Relaxed structures from a DFT study of these cases:
- tetrakis(dimethylamido)molybdenum adsorbed on a full inhibitor layer of acetic acid (bound by AcOH → C2H3O* + O* + ½ H2; 3.9 per nm²) on bare Mo(110)
- the reaction Mo(NMe2)4 → C8H23MoN4* + H* (by C-H scission; Mo(NMe2)4 = tetrakis(dimethylamido)molybdenum) at a full inhibitor layer of acetic acid (bound by AcOH → C2H3O* + O* + ½ H2; 3.9 per nm²) on bare Mo(110)
- the reaction Mo(NMe2)4 → Mo(NMe2)3* + NMe2* (Mo(NMe2)4 = tetrakis(dimethylamido)molybdenum) at a full inhibitor layer of acetic acid (bound by AcOH → C2H3O* + O* + ½ H2; 3.9 per nm²) on bare Mo(110)
- the reaction [O]* + Mo(NMe2)4 → NMe2* + [O]Mo(NMe2)3 (Mo(NMe2)4 = tetrakis(dimethylamido)molybdenum) at a full inhibitor layer of acetic acid (bound by AcOH → C2H3O* + O* + ½ H2; 3.9 per nm²) on bare Mo(110)
- tetrakis(dimethylamido)molybdenum adsorbed on a full inhibitor layer of acetic acid (bound by AcOH → C2H3O* + O* + ½ H2; 3.9 per nm²), less one molecule per cell, on bare Mo(110)
- the reaction Mo(NMe2)4 → Mo(NMe2)3* + NMe2* (Mo(NMe2)4 = tetrakis(dimethylamido)molybdenum) at a full inhibitor layer of acetic acid (bound by AcOH → C2H3O* + O* + ½ H2; 3.9 per nm²), less one molecule per cell, on bare Mo(110)

They can include metastable forms and reference structures, such as a clean host or a free molecule. Learned potentials proposed many of the starting structures, and made any amorphous part.

A slab (C18H39Mo89N4O10, net moment 0.6 μB), relaxed in r2SCAN+rVV10 with the first 44 atoms held:
160
Lattice="12.9631 0 0 -6.1003 11.8623 0 0 0 27.5" pbc="T T F"
Mo 6.482 0 6
Mo 9.15 0.539 6
Mo 11.819 1.078 6
Mo 1.525 1.618 6
Mo 4.194 2.157 6
Mo 6.863 2.696 6
Mo 9.532 3.235 6
Mo -0.762 3.774 6
Mo 1.906 4.314 6
Mo 4.575 4.853 6
Mo 7.244 5.392 6
Mo -3.05 5.931 6
Mo -0.381 6.47 6
Mo 2.288 7.01 6
Mo 4.957 7.549 6
Mo 7.625 8.088 6
Mo -2.669 8.627 6
Mo 0 9.166 6
Mo 2.669 9.706 6
Mo 5.338 10.245 6
Mo -4.957 10.784 6
Mo -2.288 11.323 6
Mo 0 0 8.223
Mo 2.669 0.539 8.223
Mo 5.338 1.078 8.223
Mo 8.007 1.618 8.223
Mo 10.676 2.157 8.223
Mo 0.381 2.696 8.223
Mo 3.05 3.235 8.223
Mo 5.719 3.774 8.223
Mo 8.388 4.314 8.223
Mo -1.906 4.853 8.223
Mo 0.763 5.392 8.223
Mo 3.431 5.931 8.223
Mo 6.1 6.47 8.223
Mo 8.769 7.01 8.223
Mo -1.525 7.549 8.223
Mo 1.144 8.088 8.223
Mo 3.813 8.627 8.223
Mo 6.482 9.166 8.223
Mo -3.813 9.706 8.223
Mo -1.144 10.245 8.223
Mo 1.525 10.784 8.223
Mo 4.194 11.323 8.223
Mo 1.892 4.322 10.438
Mo 9.902 5.911 10.419
Mo 2.311 7.024 10.447
Mo 0.019 9.156 10.358
Mo 5.344 10.264 10.428
Mo 0.387 11.827 10.418
Mo 9.162 0.557 10.499
Mo 11.836 1.066 10.472
Mo 1.535 1.621 10.469
Mo 4.175 2.166 10.473
Mo 6.855 2.711 10.469
Mo 9.52 3.248 10.514
Mo -0.754 3.745 10.456
Mo 4.605 4.859 10.459
Mo 7.264 5.414 10.473
Mo -0.388 6.462 10.459
Mo 4.976 7.551 10.494
Mo 7.612 8.1 10.489
Mo -2.655 8.628 10.481
Mo 2.68 9.71 10.45
Mo -4.911 10.788 10.459
Mo -2.282 11.342 10.483
Mo 12.919 0.056 12.596
Mo 3.081 3.276 12.624
Mo 5.723 3.821 12.605
Mo 0.765 5.425 12.561
Mo -1.509 7.628 12.59
Mo 1.126 8.084 12.621
Mo 3.921 8.713 12.598
Mo -1.118 10.261 12.647
Mo 1.449 10.71 12.561
Mo 5.394 1.079 12.653
Mo 7.933 1.555 12.694
Mo 10.634 2.225 12.692
Mo 0.242 2.781 12.699
Mo 8.381 4.299 12.718
Mo -1.842 4.894 12.666
Mo 3.375 5.91 12.678
Mo 8.89 6.992 12.729
Mo 6.602 9.225 12.662
Mo -3.9 9.776 12.676
Mo 4.161 11.257 12.702
Mo 2.646 0.597 12.757
Mo 6.042 6.492 12.768
O 1.814 6.626 13.828
O 4.415 7.166 13.832
O 2.555 11.828 13.817
O 9.055 2.743 13.886
O -0.256 4.362 13.918
O 11.397 0.586 14.133
C 4.608 2.375 14.138
C -0.528 1.507 14.229
O 9.546 5.435 14.21
C -2.414 6.414 14.179
C 8.051 8.266 14.227
O 3.243 2.061 14.311
O 6.691 7.915 14.269
O -3.43 11.057 14.341
C -2.055 11.059 14.324
H 6.064 3.674 15.11
C 5.224 3.006 15.364
C -1.805 6.62 15.537
H -1.137 7.485 15.537
H 2.38 8.782 15.548
H 0.625 9.025 15.53
C -0.08 1.704 15.644
C 8.495 8.637 15.617
H -3.411 8.889 15.65
H 0.838 2.29 15.674
C -1.524 11.401 15.688
H -0.442 11.534 15.683
H 1.168 4.861 15.788
H 2.863 5.352 15.81
H -1.213 5.733 15.789
H 4.481 3.585 15.916
H 5.175 8.87 15.862
H 5.647 2.238 16.022
H 5.592 6.375 16.02
H 7.923 9.492 15.99
H 4.087 0.439 16.073
H 0.107 0.732 16.114
C 1.548 9.238 16.09
H 1.694 10.327 16.083
H -0.855 2.228 16.214
H -2.578 6.761 16.297
H 8.308 7.785 16.284
C 2.08 4.869 16.396
H -1.777 10.578 16.369
H 2.371 3.828 16.587
C 4.893 8.837 16.921
C 5.292 6.445 17.072
H 4.161 9.622 17.117
N 4.337 7.528 17.241
H 4.845 5.496 17.374
N 1.484 8.727 17.452
H 5.792 9.036 17.518
N 1.884 5.569 17.659
H 6.193 6.616 17.676
H -0.618 8.833 17.656
H -0.157 5.042 17.863
Mo 2.623 7.301 18.048
C 0.296 9.163 18.165
H 0.265 10.259 18.223
C 0.783 5.012 18.429
H 0.986 3.961 18.674
H 0.294 8.762 19.181
H 0.649 5.563 19.362
N 2.764 7.442 19.978
H 2.585 9.533 19.996
H 3.118 5.394 20.273
C 2.913 8.723 20.648
C 3.212 6.338 20.81
H 3.956 8.912 20.936
H 4.26 6.46 21.117
H 2.307 8.75 21.564
H 2.606 6.275 21.724

A slab (C18H39Mo89N4O10, net moment 1.1 μB), relaxed in r2SCAN+rVV10 with the first 44 atoms held:
160
Lattice="12.9631 0 0 -6.1003 11.8623 0 0 0 27.5" pbc="T T F"
Mo 6.482 0 6
Mo 9.15 0.539 6
Mo 11.819 1.078 6
Mo 1.525 1.618 6
Mo 4.194 2.157 6
Mo 6.863 2.696 6
Mo 9.532 3.235 6
Mo -0.762 3.774 6
Mo 1.906 4.314 6
Mo 4.575 4.853 6
Mo 7.244 5.392 6
Mo -3.05 5.931 6
Mo -0.381 6.47 6
Mo 2.288 7.01 6
Mo 4.957 7.549 6
Mo 7.625 8.088 6
Mo -2.669 8.627 6
Mo 0 9.166 6
Mo 2.669 9.706 6
Mo 5.338 10.245 6
Mo -4.957 10.784 6
Mo -2.288 11.323 6
Mo 0 0 8.223
Mo 2.669 0.539 8.223
Mo 5.338 1.078 8.223
Mo 8.007 1.618 8.223
Mo 10.676 2.157 8.223
Mo 0.381 2.696 8.223
Mo 3.05 3.235 8.223
Mo 5.719 3.774 8.223
Mo 8.388 4.314 8.223
Mo -1.906 4.853 8.223
Mo 0.763 5.392 8.223
Mo 3.431 5.931 8.223
Mo 6.1 6.47 8.223
Mo 8.769 7.01 8.223
Mo -1.525 7.549 8.223
Mo 1.144 8.088 8.223
Mo 3.813 8.627 8.223
Mo 6.482 9.166 8.223
Mo -3.813 9.706 8.223
Mo -1.144 10.245 8.223
Mo 1.525 10.784 8.223
Mo 4.194 11.323 8.223
Mo 1.537 1.639 10.449
Mo 6.843 2.699 10.434
Mo 9.48 3.271 10.44
Mo 1.895 4.331 10.442
Mo 4.597 4.842 10.435
Mo 7.25 5.429 10.442
Mo 9.892 5.933 10.43
Mo 0.028 9.15 10.36
Mo 0.392 11.815 10.405
Mo 9.163 0.564 10.493
Mo 11.834 1.066 10.479
Mo 4.164 2.154 10.455
Mo -0.764 3.757 10.457
Mo -0.374 6.474 10.476
Mo 2.333 7.025 10.479
Mo 4.966 7.53 10.509
Mo 7.611 8.113 10.479
Mo -2.646 8.633 10.485
Mo 2.691 9.69 10.484
Mo 5.326 10.242 10.484
Mo -4.917 10.806 10.467
Mo -2.287 11.336 10.473
Mo 5.363 1.044 12.618
Mo 7.921 1.579 12.649
Mo 3.097 3.281 12.632
Mo 5.737 3.789 12.566
Mo 8.383 4.257 12.647
Mo 0.814 5.419 12.594
Mo -1.469 7.587 12.597
Mo 1.173 8.077 12.642
Mo 6.549 9.22 12.594
Mo -1.077 10.23 12.64
Mo 1.484 10.707 12.564
Mo -0.014 0.142 12.653
Mo 10.61 2.267 12.676
Mo 0.308 2.752 12.65
Mo -1.835 4.9 12.654
Mo 3.418 5.893 12.665
Mo 6.059 6.445 12.664
Mo 8.886 7.005 12.693
Mo -3.865 9.779 12.685
Mo 4.184 11.262 12.716
Mo 2.6 0.635 12.779
Mo 3.89 8.762 12.955
O 8.649 0.057 13.774
O 9.021 2.76 13.869
O -0.284 4.304 13.862
O 1.898 6.661 14.003
C 4.633 2.333 14.107
O 4.528 6.902 14.062
O 7.235 7.586 14.06
O 11.595 0.124 14.237
C 11.832 1.507 14.23
O 9.473 5.427 14.164
C -2.486 6.4 14.162
C 8.184 8.611 14.206
O 3.266 2.099 14.335
O -3.32 11.096 14.326
C -1.939 11.116 14.303
H 6.305 3.411 14.976
N 3.868 9.132 15.167
H 5.732 10.165 15.196
C 5.321 3.005 15.264
H 5.84 8.401 15.404
H 0.897 5.235 15.497
C -1.994 6.706 15.54
H 0.682 8.7 15.524
H 2.118 10.293 15.465
C -0.841 1.968 15.631
H 1.557 3.601 15.6
H -1.546 7.7 15.558
C 5.258 9.282 15.632
H -0.725 3.047 15.676
H 4.703 3.81 15.654
C -4.468 8.85 15.66
H 3.618 11.165 15.728
C -1.397 11.422 15.671
H -0.32 11.591 15.651
H 5.85 5.649 15.832
H -1.229 5.979 15.834
Mo 3.225 6.929 15.754
H -3.444 9.193 15.784
C 3.127 10.197 15.851
H 0.06 1.489 16.031
H 4.195 0.429 16.101
H 5.529 2.281 16.063
C 1.473 4.562 16.121
H 7.842 9.625 16.072
H 8.353 7.932 16.233
H 11.273 1.675 16.259
H -2.81 6.668 16.267
H -1.604 10.568 16.329
N 2.789 5.096 16.403
C 0.742 8.528 16.602
H 6.778 6.853 16.725
H 5.275 9.432 16.717
C 5.917 6.178 16.781
H -0.202 8.087 16.937
H 3.084 9.974 16.925
N 1.829 7.642 16.951
H 0.922 4.385 17.057
N 4.711 6.934 17.051
H 0.834 9.501 17.101
H 3.325 3.255 17.256
C 3.348 4.325 17.497
H 6.138 5.452 17.577
H 4.369 4.607 17.728
C 1.669 7.218 18.329
C 4.832 7.634 18.312
H 2.735 4.454 18.401
H 5.787 8.171 18.372
H 4.025 8.352 18.446
H 0.719 6.68 18.454
H 2.479 6.569 18.645
H 1.638 8.086 19.004
H 4.816 6.923 19.152

A slab (C18H39Mo89N4O10), relaxed in r2SCAN+rVV10 with the first 44 atoms held:
160
Lattice="12.9631 0 0 -6.1003 11.8623 0 0 0 27.5" pbc="T T F"
Mo 6.482 0 6
Mo 9.15 0.539 6
Mo 11.819 1.078 6
Mo 1.525 1.618 6
Mo 4.194 2.157 6
Mo 6.863 2.696 6
Mo 9.532 3.235 6
Mo -0.762 3.774 6
Mo 1.906 4.314 6
Mo 4.575 4.853 6
Mo 7.244 5.392 6
Mo -3.05 5.931 6
Mo -0.381 6.47 6
Mo 2.288 7.01 6
Mo 4.957 7.549 6
Mo 7.625 8.088 6
Mo -2.669 8.627 6
Mo 0 9.166 6
Mo 2.669 9.706 6
Mo 5.338 10.245 6
Mo -4.957 10.784 6
Mo -2.288 11.323 6
Mo 0 0 8.223
Mo 2.669 0.539 8.223
Mo 5.338 1.078 8.223
Mo 8.007 1.618 8.223
Mo 10.676 2.157 8.223
Mo 0.381 2.696 8.223
Mo 3.05 3.235 8.223
Mo 5.719 3.774 8.223
Mo 8.388 4.314 8.223
Mo -1.906 4.853 8.223
Mo 0.763 5.392 8.223
Mo 3.431 5.931 8.223
Mo 6.1 6.47 8.223
Mo 8.769 7.01 8.223
Mo -1.525 7.549 8.223
Mo 1.144 8.088 8.223
Mo 3.813 8.627 8.223
Mo 6.482 9.166 8.223
Mo -3.813 9.706 8.223
Mo -1.144 10.245 8.223
Mo 1.525 10.784 8.223
Mo 4.194 11.323 8.223
Mo 6.851 2.718 10.429
Mo 9.899 5.912 10.413
Mo 0.025 9.15 10.351
Mo 0.39 11.812 10.396
Mo 9.142 0.561 10.463
Mo 11.84 1.063 10.477
Mo 1.539 1.639 10.472
Mo 4.17 2.16 10.459
Mo 9.506 3.254 10.472
Mo -0.757 3.758 10.465
Mo 1.906 4.321 10.458
Mo 4.603 4.858 10.456
Mo 7.26 5.415 10.46
Mo -0.377 6.462 10.464
Mo 2.33 7.034 10.464
Mo 4.966 7.531 10.521
Mo 7.604 8.108 10.483
Mo -2.655 8.622 10.478
Mo 2.693 9.704 10.478
Mo 5.323 10.261 10.475
Mo -4.91 10.794 10.455
Mo -2.285 11.33 10.465
Mo 1.456 10.707 12.54
Mo -0.028 0.094 12.622
Mo 5.382 1.034 12.587
Mo 7.926 1.577 12.622
Mo 5.718 3.795 12.574
Mo 0.795 5.429 12.576
Mo -1.488 7.59 12.581
Mo 1.16 8.065 12.631
Mo 6.596 9.211 12.632
Mo -1.118 10.224 12.63
Mo 2.617 0.604 12.741
Mo 10.628 2.224 12.658
Mo 0.323 2.77 12.749
Mo 3.125 3.269 12.686
Mo 8.373 4.294 12.685
Mo -1.833 4.887 12.663
Mo 3.396 5.869 12.728
Mo 6.05 6.461 12.749
Mo 8.898 6.972 12.696
Mo -3.9 9.776 12.664
Mo 3.884 8.72 12.797
Mo 4.165 11.237 12.783
O 8.55 0.077 13.778
O 9.035 2.742 13.844
O -0.268 4.402 13.903
O 1.868 6.624 13.986
O 4.413 7.06 14.031
O 11.506 0.615 14.061
C 4.686 2.226 14.145
O 9.488 5.404 14.197
C -2.483 6.391 14.164
O 6.758 7.848 14.214
C 8.094 8.289 14.194
C -0.929 1.921 14.27
O 3.303 2.006 14.323
C -2.113 10.928 14.308
O -3.469 11.061 14.341
N 4.134 9.979 14.558
H 6.234 10.245 14.807
H 2.062 9.863 15.031
H 6.437 2.845 15.24
C 5.393 2.579 15.423
H 1.106 4.589 15.443
H 5.978 5.16 15.398
C 5.332 10.042 15.395
C -1.938 6.655 15.532
H 0.729 7.952 15.451
C 3.02 10.059 15.513
H -1.51 7.656 15.586
C -4.434 8.645 15.592
H -3.388 8.932 15.616
H -0.436 11.192 15.65
C -1.162 2.306 15.7
Mo 3.364 6.234 15.665
C -1.52 11.089 15.682
H -0.985 3.369 15.842
H -1.146 5.931 15.75
H 1.669 2.97 15.852
H 4.888 3.401 15.92
H 5.477 9.098 15.919
H 10.766 2.074 15.978
H 7.943 9.474 15.999
H 2.978 11.055 15.969
H 5.393 1.718 16.101
H 5.243 10.861 16.119
H 4.13 0.092 16.181
C 1.611 4.005 16.21
H 7.009 6.369 16.154
C 6.152 5.715 16.322
H -2.721 6.559 16.289
H 8.399 7.782 16.253
H 3.166 9.308 16.294
H -1.769 10.206 16.284
H -0.494 1.743 16.364
N 2.932 4.531 16.489
C 0.914 7.907 16.522
N 4.973 6.481 16.697
N 2.168 7.256 16.828
H 0.918 8.934 16.915
H 0.084 7.38 17.004
H 0.996 4.03 17.121
H 6.414 4.993 17.109
H 6.243 7.92 17.547
H 3.528 2.847 17.589
C 3.471 3.937 17.695
C 5.303 7.405 17.77
H 4.465 4.319 17.919
H 4.525 8.15 17.908
C 2.267 7.132 18.276
H 2.813 4.148 18.549
H 3.125 6.538 18.576
H 1.363 6.649 18.671
H 5.447 6.861 18.714
H 2.338 8.121 18.753

A slab (C18H39Mo89N4O10), relaxed in r2SCAN+rVV10 with the first 44 atoms held:
160
Lattice="12.9631 0 0 -6.1003 11.8623 0 0 0 27.5" pbc="T T F"
Mo 6.482 0 6
Mo 9.15 0.539 6
Mo 11.819 1.078 6
Mo 1.525 1.618 6
Mo 4.194 2.157 6
Mo 6.863 2.696 6
Mo 9.532 3.235 6
Mo -0.762 3.774 6
Mo 1.906 4.314 6
Mo 4.575 4.853 6
Mo 7.244 5.392 6
Mo -3.05 5.931 6
Mo -0.381 6.47 6
Mo 2.288 7.01 6
Mo 4.957 7.549 6
Mo 7.625 8.088 6
Mo -2.669 8.627 6
Mo 0 9.166 6
Mo 2.669 9.706 6
Mo 5.338 10.245 6
Mo -4.957 10.784 6
Mo -2.288 11.323 6
Mo 0 0 8.223
Mo 2.669 0.539 8.223
Mo 5.338 1.078 8.223
Mo 8.007 1.618 8.223
Mo 10.676 2.157 8.223
Mo 0.381 2.696 8.223
Mo 3.05 3.235 8.223
Mo 5.719 3.774 8.223
Mo 8.388 4.314 8.223
Mo -1.906 4.853 8.223
Mo 0.763 5.392 8.223
Mo 3.431 5.931 8.223
Mo 6.1 6.47 8.223
Mo 8.769 7.01 8.223
Mo -1.525 7.549 8.223
Mo 1.144 8.088 8.223
Mo 3.813 8.627 8.223
Mo 6.482 9.166 8.223
Mo -3.813 9.706 8.223
Mo -1.144 10.245 8.223
Mo 1.525 10.784 8.223
Mo 4.194 11.323 8.223
Mo 6.85 2.719 10.429
Mo 9.898 5.912 10.414
Mo 0.025 9.151 10.351
Mo 0.39 11.812 10.396
Mo 9.143 0.561 10.463
Mo 11.84 1.063 10.478
Mo 1.54 1.639 10.472
Mo 4.17 2.16 10.459
Mo 9.506 3.254 10.473
Mo -0.757 3.759 10.465
Mo 1.906 4.321 10.458
Mo 4.603 4.858 10.455
Mo 7.26 5.415 10.46
Mo -0.378 6.462 10.464
Mo 2.33 7.034 10.465
Mo 4.967 7.53 10.521
Mo 7.604 8.107 10.483
Mo -2.654 8.622 10.478
Mo 2.693 9.704 10.478
Mo 5.324 10.26 10.475
Mo -4.91 10.794 10.454
Mo -2.285 11.329 10.466
Mo 1.457 10.707 12.54
Mo -0.027 0.094 12.622
Mo 5.383 1.036 12.587
Mo 7.925 1.578 12.623
Mo 5.717 3.795 12.574
Mo 0.795 5.429 12.576
Mo -1.486 7.59 12.581
Mo 1.161 8.065 12.632
Mo 6.596 9.211 12.633
Mo -1.119 10.225 12.631
Mo 2.617 0.604 12.74
Mo 10.626 2.225 12.659
Mo 0.323 2.77 12.747
Mo 3.125 3.269 12.686
Mo 8.372 4.295 12.684
Mo -1.834 4.888 12.663
Mo 3.396 5.868 12.728
Mo 8.899 6.972 12.696
Mo -3.901 9.776 12.665
Mo 6.051 6.46 12.751
Mo 3.884 8.72 12.797
Mo 4.165 11.237 12.783
O 8.55 0.077 13.778
O 9.034 2.743 13.844
O -0.268 4.402 13.902
O 1.869 6.624 13.987
O 4.413 7.059 14.031
O 11.506 0.612 14.061
C 4.686 2.224 14.147
O 9.493 5.402 14.196
C -2.482 6.395 14.165
O 6.757 7.85 14.215
C 8.094 8.286 14.195
C -0.927 1.918 14.269
O 3.302 2.004 14.323
C -2.12 10.923 14.308
O -3.475 11.061 14.343
N 4.133 9.979 14.559
H 6.233 10.247 14.81
H 2.061 9.86 15.03
H 6.438 2.833 15.247
C 5.392 2.571 15.427
H 1.111 4.584 15.439
H 5.973 5.153 15.398
C 5.33 10.043 15.397
C -1.939 6.657 15.534
H 0.727 7.946 15.454
C 3.018 10.057 15.512
H -1.509 7.657 15.588
C -4.436 8.643 15.593
H -3.389 8.926 15.618
H -0.439 11.176 15.647
C -1.155 2.302 15.7
Mo 3.365 6.234 15.667
C -1.524 11.077 15.681
H -0.977 3.365 15.842
H -1.15 5.931 15.753
H 1.673 2.967 15.858
H 4.89 3.395 15.925
H 5.476 9.098 15.92
H 10.775 2.07 15.981
H 7.943 9.475 15.997
H 2.975 11.052 15.968
H 5.385 1.709 16.103
H 7.008 6.365 16.143
H 5.238 10.862 16.121
H 4.13 0.08 16.183
C 1.614 4.004 16.21
C 6.152 5.713 16.319
H -2.724 6.563 16.288
H 8.392 7.782 16.256
H 3.164 9.305 16.293
H -1.775 10.194 16.281
H -0.485 1.738 16.36
N 2.934 4.53 16.489
C 0.913 7.904 16.525
N 4.974 6.48 16.697
N 2.169 7.255 16.831
H 0.917 8.932 16.916
H 0.085 7.377 17.01
H 0.997 4.034 17.12
H 6.418 4.995 17.108
H 6.248 7.919 17.543
H 3.526 2.848 17.595
C 3.472 3.939 17.698
C 5.308 7.404 17.769
H 4.466 4.319 17.921
H 4.53 8.149 17.909
C 2.27 7.135 18.279
H 2.813 4.154 18.55
H 3.129 6.543 18.579
H 1.367 6.654 18.677
H 5.455 6.86 18.712
H 2.342 8.126 18.752
